Relaxed structures from a DFT study of an O dangling bond (backed by one Al) near the interface of amorphous Al2O3 on monolayer MoS2

They can include metastable forms and reference structures, such as a clean host or a free molecule. Learned potentials proposed many of the starting structures, and made any amorphous part.

A periodic cell (Al60H7Mo16O94S32, charge +2, net moment 1 μB), relaxed in r2SCAN+rVV10:
209
Lattice="12.6898 0 0 0 10.9897 0 0 0 19.6064" pbc="T T T"
S 0.992 0.337 1.329
S 4.22 0.364 1.265
S 7.373 0.358 1.298
S 10.511 0.357 1.309
S 2.664 3.15 1.309
S 5.8 3.113 1.296
S 8.951 3.108 1.315
S 12.087 3.137 1.315
S 4.208 5.848 1.3
S 7.372 5.845 1.304
S 1.008 5.85 1.323
S 10.532 5.852 1.316
S 2.605 8.566 1.274
S 5.785 8.588 1.29
S 8.95 8.594 1.302
S 12.109 8.576 1.288
Mo 1.033 2.228 2.809
Mo 4.213 2.19 2.845
Mo 4.195 7.677 2.847
Mo 2.636 10.41 2.802
Mo 5.783 10.429 2.842
Mo 12.088 10.405 2.84
Mo 7.366 2.186 2.863
Mo 10.535 2.184 2.871
Mo 5.786 4.939 2.865
Mo 8.954 4.938 2.876
Mo 12.117 4.946 2.885
Mo 2.621 4.953 2.867
Mo 1.015 7.686 2.857
Mo 7.366 7.677 2.851
Mo 10.537 7.68 2.866
Mo 8.943 10.427 2.867
S 1.028 0.361 4.323
S 10.532 0.349 4.424
S 4.192 0.351 4.39
S 7.354 0.35 4.417
S 2.624 3.102 4.39
S 5.779 3.101 4.419
S 8.951 3.099 4.428
S 12.146 3.094 4.412
S 1.025 5.862 4.432
S 4.202 5.862 4.425
S 7.364 5.857 4.425
S 10.534 5.857 4.438
S 2.61 8.608 4.397
S 5.775 8.601 4.404
S 8.947 8.594 4.419
S 12.122 8.597 4.421
H 1.678 0.049 6.619
H 8.168 7.372 6.801
H 8.839 2.532 7.126
O 11.211 3.942 7.325
H 3.028 2.742 7.352
O 2.053 3.053 7.401
O 2.082 0.318 7.455
O 11.481 7.013 7.711
O 8.344 7.301 7.75
O 10.375 9.577 7.744
O 12.164 1.067 7.846
O 4.51 2.45 7.83
O 9.248 2.092 7.88
O 0.578 9.316 7.902
O 6.464 4.962 8.048
O 3.683 5.207 8.147
Al 11.827 5.319 8.131
O 0.897 5.763 8.097
Al 11.054 2.459 8.177
Al 10.056 7.955 8.235
Al 1.159 1.727 8.261
Al 0.608 7.563 8.348
Al 11.845 10.306 8.259
O 2.546 7.986 8.376
Al 5.069 4.013 8.454
Al 2.034 4.487 8.498
Al 2.354 9.798 8.516
O 4.317 10.304 8.502
O 5.43 7.547 8.644
Al 6.937 6.482 8.652
Al 4.946 1.025 8.757
Al 3.775 6.825 8.831
O 6.621 1.486 9.175
O 0.313 3.167 9.265
Al 8.336 1.833 9.419
Al 5.309 9.136 9.438
O 2.17 1.498 9.709
O 10.686 2.338 9.949
O 11.404 5.246 9.876
O 9.935 7.612 9.934
O 0.056 7.731 10.051
O 11.848 10.343 10.069
O 9.154 0.461 10.198
O 2.459 4.197 10.195
O 5.073 3.801 10.254
O 6.672 9.765 10.286
O 1.963 10.06 10.298
O 7.419 6.584 10.357
O 4.66 0.955 10.574
O 3.523 6.572 10.592
Al 1.48 2.825 10.671
O 7.832 2.974 10.692
Al 11.607 3.687 10.686
Al 10.949 0.703 10.838
Al 11.361 6.803 10.798
Al 6.009 2.33 10.928
Al 2.941 0.539 11.023
O 4.447 8.979 10.97
Al 0.414 9.238 10.982
Al 8.008 10.519 11.109
Al 3.828 4.868 11.178
Al 8.75 7.522 11.336
O 12.607 1.318 11.444
Al 3.238 7.95 11.727
Al 6.663 6.018 11.845
O 8.952 9.229 11.818
Al 5.427 10.344 11.841
O 0.315 3.609 11.876
O 6.86 0.579 12.062
Al 8.666 3.529 12.112
O 10.39 3.926 12.057
O 2.411 2.065 12.179
O 10.071 6.634 12.151
O 1.569 8.334 12.223
O 12.404 6.1 12.311
O 5.147 5.377 12.361
O 11.856 8.823 12.378
O 10.445 0.232 12.547
O 3.708 10.752 12.52
O 5.677 2.694 12.697
O 7.543 4.724 12.738
O 2.697 4.773 12.708
O 7.582 7.205 12.786
Al 0.627 1.948 12.953
Al 10.298 9.482 12.971
Al 10.785 5.327 13.138
Al 0.834 4.822 13.158
Al 0.259 7.581 13.232
O 8.642 2.208 13.261
O 6.004 9.425 13.284
O 3.827 7.52 13.405
Al 10.13 1.455 13.749
Al 6.897 1.656 13.684
Al 3.068 3.088 13.685
Al 5.93 4.238 13.761
O 1.228 0.417 13.877
Al 2.963 0.183 14.002
O 11.841 1.938 14.117
Al 3.21 5.984 14.105
O 1.321 3.231 14.194
Al 7.98 6.145 14.154
O 1.373 6.271 14.233
Al 4.731 8.764 14.285
O 12.026 4.724 14.352
O 9.496 5.183 14.366
O 9.335 9.139 14.485
O 4.178 4.286 14.557
O 3.582 1.666 14.733
O 11.905 7.559 14.791
Al 7.336 9.549 14.827
O 6.816 0.325 14.872
O 6.719 3.031 14.887
O 6.428 5.676 14.876
Al 12.656 0.517 15.077
O 3.41 9.822 15.068
O 11.686 10.126 15.165
O 9.731 0.823 15.293
Al 12.445 3.249 15.471
O 5.88 8.646 15.598
Al 12.635 6.057 15.722
O 8.387 6.999 15.741
Al 10.089 7.483 15.813
O 3.498 6.261 15.901
Al 9.786 4.737 16.094
Al 9.896 10.163 16.071
O 0.318 1.661 16.35
O 10.677 3.207 16.293
Al 4.293 4.728 16.328
Al 12.423 8.843 16.262
Al 3.965 1.827 16.485
O 0.556 4.521 16.521
O 10.911 6.025 16.493
O 8.115 10.034 16.498
Al 6.939 0.433 16.715
Al 6.895 3.171 16.655
Al 6.996 5.93 16.654
O 0.871 7.44 16.69
Al 2.774 9.893 16.726
Al 9.725 1.791 16.754
O 8.217 4.541 16.845
O 0.998 10.121 16.848
O 3.247 3.395 16.898
O 10.714 8.722 16.897
O 5.624 1.734 16.955
O 5.789 4.519 17.125
O 8.043 1.849 17.208
Al 2.523 6.987 17.226
O 2.956 0.596 17.311
Al 5.486 8.482 17.307
O 3.566 8.491 17.474
O 10.489 0.399 17.568
Al 1.196 0.914 17.705
Al 1.825 4.136 17.659
O 6.292 7.076 17.781
O 5.83 10.214 17.779
O 2.46 5.618 18.279
H 5.251 10.692 18.385
H 10.339 0.106 18.472
O 1.254 2.636 18.501
H 0.493 2.772 19.089
O 0.87 0.178 19.404

A periodic cell (Al60H7Mo16O94S32, charge +3), relaxed in r2SCAN+rVV10:
209
Lattice="12.6898 0 0 0 10.9897 0 0 0 19.6064" pbc="T T T"
S 0.985 0.342 1.338
S 4.21 0.368 1.274
S 7.367 0.364 1.307
S 10.506 0.364 1.318
S 5.791 3.117 1.305
S 8.947 3.112 1.325
S 12.082 3.142 1.323
S 2.651 3.155 1.317
S 1.002 5.86 1.333
S 4.198 5.855 1.307
S 7.366 5.852 1.312
S 10.527 5.86 1.324
S 2.597 8.575 1.283
S 5.779 8.594 1.3
S 8.945 8.602 1.311
S 12.101 8.586 1.297
Mo 1.026 2.238 2.819
Mo 2.63 10.415 2.812
Mo 5.776 10.435 2.848
Mo 12.078 10.411 2.85
Mo 4.202 2.194 2.851
Mo 7.357 2.191 2.869
Mo 10.53 2.191 2.881
Mo 5.777 4.947 2.867
Mo 8.948 4.945 2.881
Mo 2.611 4.961 2.872
Mo 12.109 4.952 2.892
Mo 1.007 7.695 2.865
Mo 4.188 7.683 2.852
Mo 7.359 7.684 2.857
Mo 10.53 7.688 2.873
Mo 8.937 10.434 2.874
S 1.02 0.367 4.325
S 4.187 0.358 4.396
S 7.347 0.356 4.422
S 10.524 0.354 4.432
S 2.617 3.111 4.394
S 5.771 3.109 4.42
S 8.944 3.107 4.43
S 12.138 3.104 4.419
S 1.018 5.869 4.437
S 4.195 5.868 4.428
S 7.355 5.862 4.426
S 10.526 5.863 4.443
S 2.604 8.614 4.403
S 5.767 8.607 4.407
S 8.94 8.602 4.423
S 12.114 8.603 4.428
H 1.652 0.009 6.623
H 8.147 7.396 6.804
H 8.853 2.593 7.146
H 3.035 2.728 7.332
O 11.219 3.941 7.308
O 2.088 0.298 7.435
O 2.062 3.034 7.379
O 11.483 7.005 7.701
O 8.336 7.296 7.747
O 10.376 9.564 7.713
O 12.168 1.06 7.836
O 4.52 2.429 7.83
O 9.255 2.109 7.876
O 0.58 9.307 7.893
O 6.459 4.946 8.054
Al 11.83 5.314 8.13
O 0.9 5.752 8.106
Al 1.169 1.71 8.24
Al 11.069 2.462 8.174
O 3.666 5.179 8.158
Al 10.058 7.947 8.223
Al 0.611 7.555 8.349
Al 11.841 10.294 8.252
O 2.546 7.975 8.373
Al 5.058 3.999 8.452
Al 2.007 4.447 8.514
Al 2.359 9.786 8.509
O 4.319 10.29 8.5
O 5.419 7.525 8.646
Al 6.933 6.473 8.652
Al 4.958 1.006 8.761
Al 3.76 6.802 8.832
O 6.63 1.478 9.185
O 0.34 3.174 9.231
Al 8.348 1.841 9.416
Al 5.303 9.116 9.435
O 2.173 1.474 9.698
O 10.71 2.348 9.944
O 11.402 5.242 9.874
O 9.937 7.608 9.924
O 0.056 7.726 10.051
O 11.852 10.333 10.053
O 9.171 0.473 10.187
O 2.468 4.141 10.207
O 5.067 3.783 10.253
O 6.661 9.765 10.281
O 1.968 10.053 10.295
O 7.42 6.583 10.354
O 4.663 0.938 10.577
O 3.502 6.555 10.595
Al 1.441 2.777 10.677
O 7.836 2.982 10.689
Al 11.603 3.696 10.705
Al 11 0.715 10.831
Al 11.36 6.801 10.795
Al 6.024 2.312 10.93
Al 2.943 0.533 11.032
O 4.442 8.965 10.971
Al 0.404 9.239 10.977
Al 8.012 10.529 11.079
Al 3.817 4.855 11.184
Al 8.751 7.527 11.322
O 12.653 1.341 11.422
Al 3.228 7.94 11.729
Al 6.666 6.023 11.843
O 8.949 9.236 11.792
Al 5.426 10.349 11.822
O 0.324 3.642 11.87
O 6.865 0.584 12.048
Al 8.667 3.535 12.111
O 10.391 3.929 12.07
O 10.058 6.632 12.145
O 2.419 2.058 12.183
O 1.563 8.337 12.226
O 5.154 5.367 12.348
O 12.393 6.112 12.319
O 11.848 8.828 12.379
O 10.465 0.247 12.533
O 3.712 10.742 12.525
O 5.692 2.695 12.696
O 7.554 4.737 12.743
O 2.7 4.781 12.717
O 7.576 7.219 12.784
Al 0.626 1.948 12.948
Al 10.286 9.499 12.947
Al 10.788 5.336 13.143
Al 0.834 4.83 13.155
Al 0.247 7.592 13.237
O 8.642 2.213 13.261
O 6.008 9.431 13.275
O 3.831 7.516 13.408
Al 10.134 1.461 13.739
Al 6.907 1.655 13.675
Al 3.065 3.087 13.685
Al 5.935 4.24 13.756
O 1.227 0.416 13.88
Al 2.96 0.185 14.002
O 11.842 1.942 14.114
Al 3.202 5.988 14.114
Al 7.991 6.154 14.15
O 1.321 3.232 14.193
O 1.368 6.28 14.238
Al 4.729 8.771 14.28
O 12.029 4.727 14.359
O 9.506 5.197 14.379
O 9.307 9.193 14.457
O 4.188 4.283 14.555
O 3.583 1.666 14.735
O 11.886 7.55 14.802
Al 7.36 9.538 14.813
O 6.828 0.314 14.864
O 6.725 3.029 14.89
O 6.44 5.678 14.876
Al 12.648 0.523 15.068
O 3.413 9.825 15.072
O 11.693 10.123 15.178
O 9.737 0.827 15.287
Al 12.457 3.248 15.468
O 5.888 8.646 15.587
Al 12.642 6.052 15.723
O 8.396 7.021 15.733
Al 10.113 7.452 15.839
O 3.494 6.251 15.913
Al 9.802 4.723 16.098
Al 9.908 10.162 16.051
O 0.322 1.656 16.349
O 10.688 3.198 16.299
Al 4.306 4.722 16.321
Al 12.425 8.845 16.278
Al 3.963 1.827 16.484
O 0.57 4.517 16.522
O 10.923 6.005 16.522
O 8.119 10.045 16.498
Al 7.011 5.935 16.648
Al 6.937 0.438 16.715
Al 6.905 3.177 16.659
O 0.872 7.44 16.693
Al 2.775 9.891 16.729
Al 9.732 1.784 16.753
O 8.227 4.546 16.843
O 5.627 1.738 16.948
O 3.26 3.4 16.91
O 10.707 8.72 16.898
O 1.002 10.114 16.877
O 5.801 4.529 17.128
O 8.047 1.849 17.208
Al 2.521 6.984 17.235
O 2.962 0.595 17.317
Al 5.485 8.489 17.296
O 3.574 8.488 17.476
O 10.492 0.39 17.566
Al 1.198 0.907 17.702
Al 1.833 4.136 17.664
O 6.318 7.094 17.777
O 5.834 10.218 17.776
O 2.447 5.623 18.302
H 5.236 10.701 18.36
H 10.318 0.081 18.46
O 1.257 2.633 18.506
H 0.463 2.774 19.045
O 0.868 0.183 19.418

A periodic cell (Al60H7Mo16O94S32, charge +1), relaxed in r2SCAN+rVV10:
209
Lattice="12.6898 0 0 0 10.9897 0 0 0 19.6064" pbc="T T T"
S 0.991 0.357 1.338
S 4.221 0.389 1.271
S 7.372 0.383 1.305
S 10.509 0.38 1.314
S 5.801 3.139 1.302
S 8.949 3.133 1.319
S 2.665 3.176 1.314
S 12.086 3.161 1.317
S 1.008 5.873 1.326
S 4.21 5.872 1.306
S 7.371 5.867 1.308
S 10.53 5.875 1.321
S 2.606 8.588 1.28
S 5.784 8.613 1.296
S 8.949 8.617 1.308
S 12.107 8.598 1.294
Mo 1.033 2.251 2.812
Mo 2.635 10.434 2.808
Mo 12.087 10.428 2.847
Mo 5.783 10.453 2.85
Mo 4.214 2.215 2.852
Mo 7.367 2.21 2.87
Mo 10.535 2.207 2.875
Mo 2.622 4.977 2.873
Mo 5.786 4.962 2.874
Mo 8.953 4.962 2.883
Mo 12.117 4.969 2.89
Mo 1.013 7.709 2.862
Mo 4.195 7.701 2.855
Mo 7.365 7.701 2.858
Mo 10.537 7.702 2.873
Mo 8.942 10.451 2.874
S 1.026 0.385 4.332
S 4.192 0.376 4.398
S 7.354 0.375 4.425
S 10.531 0.374 4.432
S 2.623 3.127 4.397
S 5.78 3.125 4.429
S 8.952 3.123 4.436
S 12.146 3.116 4.417
S 1.024 5.885 4.439
S 4.201 5.886 4.434
S 7.364 5.882 4.435
S 10.533 5.88 4.446
S 2.608 8.632 4.405
S 5.775 8.625 4.414
S 8.944 8.617 4.428
S 12.122 8.619 4.43
H 1.658 0.018 6.622
H 8.159 7.355 6.793
H 8.854 2.549 7.138
H 3.023 2.719 7.343
O 11.208 3.925 7.331
O 2.082 0.289 7.447
O 2.052 3.024 7.399
O 11.481 6.986 7.717
O 8.336 7.277 7.742
O 10.371 9.542 7.671
O 12.164 1.043 7.85
O 4.519 2.423 7.833
O 9.253 2.084 7.883
O 0.571 9.292 7.9
O 6.452 4.941 8.043
Al 11.827 5.295 8.143
O 0.896 5.737 8.11
Al 11.064 2.441 8.185
O 3.666 5.174 8.163
Al 10.055 7.948 8.216
Al 1.162 1.695 8.262
Al 0.6 7.54 8.35
Al 11.812 10.269 8.253
O 2.544 7.964 8.366
Al 5.059 3.99 8.458
Al 2.01 4.441 8.526
Al 2.343 9.773 8.509
O 4.324 10.284 8.497
Al 6.93 6.461 8.642
O 5.42 7.522 8.642
Al 4.951 1.002 8.765
Al 3.762 6.798 8.83
O 6.627 1.472 9.189
O 0.329 3.159 9.253
Al 8.35 1.82 9.424
Al 5.309 9.114 9.432
O 2.183 1.477 9.704
O 11.403 5.225 9.888
O 9.932 7.601 9.92
O 10.707 2.328 9.954
O 11.828 10.294 10.043
O 0.063 7.707 10.057
O 9.172 0.456 10.195
O 2.456 4.153 10.216
O 5.076 3.783 10.257
O 7.415 6.57 10.347
O 6.675 9.752 10.272
O 1.972 10.033 10.29
O 4.663 0.922 10.584
O 3.508 6.558 10.594
Al 1.452 2.776 10.688
O 7.841 2.973 10.686
Al 11.619 3.67 10.707
Al 11.039 0.692 10.839
Al 11.358 6.793 10.791
Al 6.019 2.316 10.924
Al 2.931 0.517 11.024
O 4.454 8.961 10.968
Al 0.393 9.244 10.96
Al 8.015 10.516 11.086
Al 3.817 4.848 11.177
Al 8.746 7.515 11.32
O 12.665 1.306 11.443
Al 3.224 7.951 11.718
Al 6.66 6.008 11.836
O 8.944 9.222 11.807
Al 5.426 10.344 11.825
O 0.328 3.639 11.887
O 6.867 0.574 12.049
Al 8.67 3.524 12.108
O 10.395 3.915 12.071
O 10.058 6.621 12.139
O 2.427 2.058 12.195
O 1.561 8.339 12.224
O 12.392 6.111 12.322
O 5.146 5.366 12.356
O 11.846 8.82 12.376
O 10.464 0.231 12.542
O 3.699 10.727 12.523
O 5.69 2.687 12.692
O 7.548 4.721 12.733
O 2.698 4.781 12.718
O 7.574 7.202 12.773
Al 0.612 1.953 12.942
Al 10.29 9.485 12.95
Al 10.788 5.327 13.135
Al 0.834 4.832 13.153
Al 0.251 7.593 13.229
O 8.643 2.203 13.258
O 6.006 9.431 13.275
O 3.824 7.523 13.399
Al 10.134 1.454 13.736
Al 6.902 1.654 13.676
Al 3.058 3.087 13.688
Al 5.931 4.233 13.755
O 1.226 0.425 13.895
Al 2.956 0.189 13.998
O 11.836 1.947 14.123
Al 3.208 5.989 14.101
Al 7.982 6.145 14.142
O 1.317 3.234 14.204
O 1.37 6.279 14.236
Al 4.725 8.778 14.27
O 12.026 4.732 14.359
O 9.498 5.186 14.364
O 9.338 9.149 14.474
O 4.183 4.28 14.556
O 3.587 1.666 14.733
O 11.9 7.566 14.796
Al 7.333 9.551 14.814
O 6.814 0.327 14.866
O 6.724 3.03 14.883
O 6.432 5.674 14.868
Al 12.647 0.53 15.076
O 3.406 9.829 15.069
O 11.691 10.133 15.188
O 9.733 0.826 15.286
Al 12.451 3.254 15.469
O 5.874 8.652 15.585
Al 12.636 6.06 15.718
O 8.389 7.005 15.726
Al 10.094 7.484 15.805
O 3.499 6.261 15.896
Al 9.789 4.739 16.09
Al 9.897 10.164 16.065
O 10.677 3.211 16.296
Al 4.292 4.727 16.323
Al 12.423 8.848 16.275
O 0.314 1.663 16.359
Al 3.965 1.827 16.483
O 0.557 4.525 16.526
O 10.91 6.028 16.494
O 8.114 10.035 16.488
Al 6.896 3.173 16.648
Al 6.997 5.933 16.642
Al 6.94 0.434 16.708
Al 9.726 1.793 16.747
O 0.871 7.441 16.693
Al 2.774 9.896 16.727
O 8.218 4.545 16.839
O 3.247 3.396 16.897
O 10.707 8.721 16.898
O 1.001 10.116 16.875
O 5.625 1.736 16.951
O 5.79 4.519 17.117
O 8.044 1.851 17.2
Al 2.526 6.988 17.222
O 2.957 0.599 17.312
Al 5.486 8.482 17.295
O 3.568 8.491 17.468
O 10.48 0.4 17.567
Al 1.195 0.914 17.712
Al 1.827 4.138 17.661
O 6.291 7.076 17.767
O 5.83 10.214 17.769
O 2.468 5.619 18.272
H 5.264 10.686 18.391
H 10.328 0.111 18.473
O 1.26 2.639 18.503
H 0.514 2.774 19.11
O 0.866 0.192 19.412

A periodic cell (Al60H7Mo16O94S32, charge -1), relaxed in r2SCAN+rVV10:
209
Lattice="12.6898 0 0 0 10.9897 0 0 0 19.6064" pbc="T T T"
S 1.181 1.005 1.532
S 4.338 1.014 1.474
S 7.517 1.014 1.466
S 10.697 1.014 1.476
S 2.769 3.78 1.479
S 5.931 3.766 1.459
S 9.11 3.759 1.467
S 12.277 3.77 1.485
S 1.165 6.532 1.481
S 4.34 6.52 1.463
S 7.518 6.51 1.462
S 10.691 6.521 1.471
S 2.751 9.266 1.488
S 5.923 9.258 1.472
S 9.108 9.264 1.463
S 12.265 9.261 1.487
Mo 5.931 0.103 3.029
Mo 9.102 0.102 3.029
Mo 12.266 0.097 3.046
Mo 10.692 2.846 3.038
Mo 1.188 2.864 3.043
Mo 4.353 2.853 3.026
Mo 7.516 2.85 3.02
Mo 2.761 5.613 3.028
Mo 5.926 5.596 3.02
Mo 9.106 5.593 3.022
Mo 12.276 5.608 3.036
Mo 4.346 8.341 3.037
Mo 7.519 8.349 3.016
Mo 10.682 8.347 3.039
Mo 1.16 8.352 3.047
Mo 2.769 0.102 3.056
S 1.163 1.031 4.59
S 4.356 1.025 4.596
S 7.515 1.022 4.585
S 10.679 1.02 4.6
S 2.778 3.788 4.579
S 5.933 3.767 4.582
S 9.099 3.762 4.585
S 12.287 3.772 4.584
S 1.169 6.519 4.6
S 4.349 6.511 4.591
S 7.516 6.514 4.566
S 10.676 6.51 4.586
S 2.761 9.251 4.603
S 5.937 9.26 4.586
S 9.091 9.261 4.587
S 12.259 9.259 4.608
H 1.785 10.81 6.552
H 8.191 7.006 6.775
H 8.951 2.409 7.164
H 3.045 2.52 7.29
O 2.067 2.811 7.331
O 11.129 3.764 7.341
O 2.124 0.074 7.42
O 10.361 9.362 7.646
O 11.458 6.817 7.72
O 8.341 7.06 7.734
O 12.174 0.843 7.811
O 4.527 2.225 7.776
O 9.306 1.891 7.894
O 0.568 9.097 7.87
O 6.442 4.75 8.04
O 3.643 4.965 8.12
Al 11.788 5.123 8.132
O 0.864 5.537 8.068
Al 1.177 1.48 8.183
Al 11.145 2.283 8.226
Al 10.03 7.781 8.216
Al 11.811 10.082 8.214
Al 0.58 7.345 8.313
O 2.538 7.755 8.311
Al 5.044 3.792 8.418
O 4.368 10.071 8.443
Al 1.97 4.224 8.47
Al 2.342 9.556 8.468
Al 6.933 6.266 8.639
O 5.42 7.319 8.605
Al 4.964 0.796 8.697
Al 3.758 6.594 8.775
O 6.631 1.261 9.126
O 0.29 2.947 9.122
Al 8.346 1.609 9.391
Al 5.346 8.914 9.397
O 2.156 1.289 9.645
O 11.348 5.073 9.868
O 9.892 7.482 9.927
O 10.712 2.152 9.986
O 0.048 7.522 10.015
O 11.824 10.112 9.999
O 9.168 0.255 10.17
O 5.03 3.566 10.208
O 2.382 3.931 10.161
O 1.978 9.842 10.234
O 7.399 6.403 10.341
O 6.715 9.532 10.269
O 4.654 0.732 10.508
O 3.483 6.349 10.531
Al 1.345 2.542 10.632
O 7.809 2.776 10.64
Al 11.496 3.554 10.742
Al 11.031 0.491 10.829
Al 11.318 6.66 10.784
Al 5.994 2.106 10.88
O 4.463 8.752 10.914
Al 0.382 9.062 10.914
Al 2.918 0.349 10.962
Al 3.756 4.628 11.114
Al 8.051 10.317 11.12
O 0.007 1.096 11.375
Al 8.72 7.396 11.364
Al 3.223 7.746 11.654
O 0.245 3.444 11.822
Al 6.612 5.824 11.804
Al 5.425 10.143 11.777
O 8.976 9.071 11.92
O 6.844 0.386 12.006
O 2.397 1.871 12.137
Al 8.595 3.337 12.085
O 10.297 3.787 12.063
O 10.019 6.463 12.12
O 1.566 8.142 12.148
O 5.089 5.163 12.289
O 12.349 5.913 12.252
O 11.847 8.622 12.308
O 3.696 10.551 12.44
O 10.446 0.071 12.506
O 5.652 2.477 12.642
O 2.647 4.58 12.639
O 7.468 4.526 12.704
O 7.505 7.012 12.765
Al 0.535 1.735 12.924
Al 0.772 4.635 13.093
Al 10.704 5.189 13.132
Al 0.262 7.377 13.14
Al 10.4 9.356 13.148
O 8.592 2.015 13.213
O 5.987 9.228 13.217
O 3.803 7.329 13.342
Al 2.977 2.903 13.619
Al 10.084 1.256 13.735
Al 6.865 1.447 13.651
Al 5.854 4.019 13.703
O 1.186 0.237 13.795
Al 2.921 0.029 13.894
Al 3.162 5.793 14.03
O 11.768 1.768 14.072
O 1.245 3.067 14.123
Al 7.855 5.958 14.145
O 1.344 6.08 14.136
Al 4.694 8.604 14.201
O 11.946 4.561 14.31
O 9.389 5.044 14.336
O 4.103 4.083 14.494
O 9.221 8.799 14.514
O 3.505 1.496 14.678
O 11.888 7.348 14.653
O 6.733 0.11 14.829
O 6.647 2.825 14.841
O 6.303 5.458 14.828
Al 7.299 9.334 14.807
O 11.48 9.925 14.816
O 3.434 9.7 14.968
Al 0.016 0.146 15.103
O 9.523 0.615 15.214
Al 12.344 3.03 15.391
O 5.808 8.44 15.532
Al 12.494 5.853 15.675
O 3.405 6.059 15.837
O 8.185 6.786 15.769
Al 9.84 7.376 15.777
Al 12.302 8.569 15.986
Al 9.672 4.553 16.055
O 0.3 1.503 16.23
O 10.564 3.024 16.218
O 0.901 9.816 16.152
Al 9.815 10.066 16.21
Al 4.193 4.525 16.263
Al 3.83 1.626 16.439
O 10.754 5.903 16.396
O 0.433 4.326 16.476
Al 2.617 9.735 16.541
O 8.009 9.818 16.491
Al 6.805 2.96 16.609
Al 6.847 5.723 16.63
O 0.728 7.195 16.627
Al 6.846 0.234 16.672
Al 9.668 1.554 16.732
O 3.119 3.214 16.838
O 8.101 4.352 16.809
O 10.681 8.552 16.777
O 5.495 1.522 16.9
O 5.675 4.291 17.076
Al 2.395 6.815 17.132
O 2.741 0.407 17.239
O 7.94 1.652 17.151
Al 5.326 8.291 17.218
O 3.393 8.343 17.34
O 10.432 0.207 17.487
Al 1.726 4.024 17.612
Al 1.052 0.978 17.721
O 6.065 6.858 17.72
O 5.691 10.009 17.708
O 2.369 5.486 18.229
H 5.13 10.481 18.332
H 11.854 10.924 18.353
O 1.232 2.589 18.567
O 0.103 10.95 18.696
H 0.601 2.703 19.292
